Relaxed structures: F-43m BAs(110) on F-43m ScNiSb(110)

3 cells of BAs(110) on 2 of ScNiSb(110), with [1-1-2] along [001]; the film is strained by +3.6% and +3.6% in the plane and −0.8% along its normal. The learned potential PET-MAD placed the film on the substrate, for up to three pairs of terminations. DFT then relaxed up to 6 Å on each side of the interface, with the rest of the substrate held and the rest of the film rigid, and the same atoms of each slab alone.

The interface (42 As, 42 B, 22 Ni, 22 Sb and 22 Sc atoms), relaxed in r2SCAN+rVV10:
150
Lattice="0 6.0657 0 -8.5783 0 0 0 0 60.48" pbc="T T F"
Sb -4.289 3.015 7.568
Sb 0 3.015 7.568
Sc -4.288 6.031 7.771
Sc 0.001 6.031 7.771
Ni -6.434 4.454 7.871
Ni -2.145 4.454 7.871
Sc -6.431 3.027 9.821
Sc -2.142 3.027 9.821
Sb -6.434 0.01 9.851
Sb -2.145 0.01 9.851
Ni -4.289 1.508 9.866
Ni 0 1.508 9.866
Sc -8.576 0.001 11.986
Sc -4.287 0.001 11.986
Sb -4.29 3.034 11.984
Sb -0.001 3.034 11.984
Ni -6.434 4.547 11.986
Ni -2.145 4.547 11.986
Sb -6.434 0 14.112
Sb -2.145 0 14.112
Ni -4.289 1.516 14.112
Ni 0 1.516 14.112
Sc -6.434 3.033 14.112
Sc -2.145 3.033 14.112
Sc -4.289 0 16.256
Sc 0 0 16.256
Sb -4.289 3.033 16.256
Sb 0 3.033 16.256
Ni -6.434 4.549 16.256
Ni -2.145 4.549 16.256
Sb -6.434 0 18.401
Sb -2.145 0 18.401
Ni -4.289 1.516 18.401
Ni 0 1.516 18.401
Sc -6.434 3.033 18.401
Sc -2.145 3.033 18.401
Sc -4.289 0 20.545
Sc 0 0 20.545
Sb -4.289 3.033 20.545
Sb 0 3.033 20.545
Ni -6.434 4.549 20.545
Ni -2.145 4.549 20.545
Sb -6.434 0 22.69
Sb -2.145 0 22.69
Ni -4.289 1.516 22.69
Ni 0 1.516 22.69
Sc -6.434 3.033 22.69
Sc -2.145 3.033 22.69
Sc -4.267 0.002 24.843
Sb -8.57 3.018 24.831
Sb -4.298 3.036 24.807
Ni -6.439 4.536 24.82
Ni -2.145 4.556 24.82
Sc -0.032 6.052 24.835
Ni -0.001 1.449 26.943
Sc -2.183 3.073 26.892
Sb -6.458 6.018 26.932
Ni -4.299 1.532 26.967
Sc -6.37 2.99 26.976
Sb -2.156 0.023 27.065
Sb -0.1 3.14 28.815
Sc -4.57 0.072 29.112
Sb -4.093 3.081 29.115
Ni -6.406 4.413 29.152
Sc -8.148 0.153 29.398
Ni -2.122 4.766 29.353
As -6.276 1.648 31.087
B -4.145 1.7 31.09
B -6.811 3.796 31.09
B -1.19 5.607 31.175
As -3.213 5.748 31.268
As -0.347 3.721 31.364
B -6.878 0.644 32.817
As -0.421 0.643 32.784
B -1.219 2.585 32.826
As -3.342 2.673 32.762
As -6.135 4.72 32.802
B -4.04 4.681 32.837
B -4.041 1.645 34.459
As -6.171 1.663 34.472
B -6.878 3.672 34.462
As -0.45 3.673 34.474
As -3.301 5.706 34.482
B -1.176 5.677 34.461
B -6.892 0.634 36.141
As -0.45 0.645 36.141
As -3.309 2.667 36.141
B -1.173 2.656 36.141
As -6.169 4.689 36.141
B -4.032 4.678 36.141
B -4.032 1.645 37.818
As -6.169 1.656 37.818
B -6.892 3.667 37.818
As -0.45 3.678 37.818
As -3.309 5.7 37.818
B -1.173 5.689 37.818
B -6.892 0.634 39.495
As -0.45 0.645 39.495
As -3.309 2.667 39.495
B -1.173 2.656 39.495
As -6.169 4.689 39.495
B -4.032 4.678 39.495
B -4.032 1.645 41.171
As -6.169 1.656 41.171
B -6.892 3.667 41.171
As -0.45 3.678 41.171
As -3.309 5.7 41.171
B -1.173 5.689 41.171
B -6.892 0.634 42.848
As -0.45 0.645 42.848
As -3.309 2.667 42.848
B -1.173 2.656 42.848
As -6.169 4.689 42.848
B -4.032 4.678 42.848
B -4.032 1.645 44.525
As -6.169 1.656 44.525
B -6.892 3.667 44.525
As -0.45 3.678 44.525
As -3.309 5.7 44.525
B -1.173 5.689 44.525
B -6.892 0.634 46.202
As -0.45 0.645 46.202
As -3.309 2.667 46.202
B -1.173 2.656 46.202
As -6.169 4.689 46.202
B -4.032 4.678 46.202
B -4.032 1.645 47.878
As -6.169 1.656 47.878
B -6.892 3.667 47.878
As -0.45 3.678 47.878
As -3.309 5.7 47.878
B -1.173 5.689 47.878
B -6.898 0.627 49.55
As -0.456 0.64 49.553
B -1.18 2.649 49.55
As -3.315 2.662 49.553
As -6.175 4.684 49.553
B -4.039 4.671 49.55
B -4.034 1.648 51.237
As -6.141 1.704 51.238
B -6.893 3.67 51.237
As -0.422 3.726 51.238
As -3.282 5.748 51.238
B -1.175 5.692 51.237
B -7.043 0.433 52.486
B -1.324 2.455 52.486
B -4.183 4.477 52.486
As -0.464 0.636 52.976
As -3.323 2.658 52.976
As -6.183 4.68 52.976

The strained slab of F-43m BAs(110) alone (42 As and 42 B atoms), relaxed in r2SCAN+rVV10:
84
Lattice="0 6.0657 0 -8.5783 0 0 0 0 35.84" pbc="T T F"
As -6.2 1.609 6.951
As -0.481 3.631 6.952
As -3.341 5.653 6.951
B -4.201 1.405 7.46
B -7.06 3.427 7.46
B -1.342 5.447 7.462
B -6.904 0.613 8.704
As -0.435 0.663 8.7
B -1.185 2.634 8.704
As -3.294 2.686 8.7
As -6.153 4.708 8.699
B -4.044 4.656 8.704
As -6.186 1.628 10.375
B -4.054 1.609 10.382
B -6.913 3.631 10.382
As -0.467 3.65 10.375
As -3.327 5.672 10.375
B -1.195 5.652 10.382
B -6.907 0.607 12.051
As -0.465 0.618 12.051
As -3.324 2.64 12.051
B -1.188 2.629 12.051
As -6.183 4.662 12.051
B -4.047 4.651 12.051
As -6.183 1.629 13.728
B -4.047 1.618 13.728
B -6.907 3.64 13.728
As -0.465 3.651 13.728
As -3.324 5.673 13.728
B -1.188 5.662 13.728
B -6.907 0.607 15.405
As -0.465 0.618 15.405
As -3.324 2.64 15.405
B -1.188 2.629 15.405
As -6.183 4.662 15.405
B -4.047 4.651 15.405
As -6.183 1.629 17.081
B -4.047 1.618 17.081
B -6.907 3.64 17.081
As -0.465 3.651 17.081
As -3.324 5.673 17.081
B -1.188 5.662 17.081
B -6.907 0.607 18.758
As -0.465 0.618 18.758
As -3.324 2.64 18.758
B -1.188 2.629 18.758
As -6.183 4.662 18.758
B -4.047 4.651 18.758
As -6.183 1.629 20.435
B -4.047 1.618 20.435
B -6.907 3.64 20.435
As -0.465 3.651 20.435
As -3.324 5.673 20.435
B -1.188 5.662 20.435
B -6.907 0.607 22.111
As -0.465 0.618 22.111
As -3.324 2.64 22.111
B -1.188 2.629 22.111
As -6.183 4.662 22.111
B -4.047 4.651 22.111
As -6.183 1.629 23.788
B -4.047 1.618 23.788
B -6.907 3.64 23.788
As -0.465 3.651 23.788
As -3.324 5.673 23.788
B -1.188 5.662 23.788
B -6.913 0.6 25.46
As -0.471 0.613 25.463
As -3.33 2.634 25.463
B -1.194 2.622 25.46
B -4.054 4.644 25.46
As -6.189 4.656 25.463
B -4.049 1.621 27.147
As -6.156 1.677 27.148
B -6.908 3.643 27.147
As -0.437 3.698 27.148
As -3.296 5.72 27.148
B -1.189 5.665 27.147
B -7.058 0.406 28.396
B -1.339 2.428 28.396
B -4.198 4.45 28.396
As -0.479 0.609 28.886
As -3.338 2.631 28.886
As -6.198 4.653 28.886
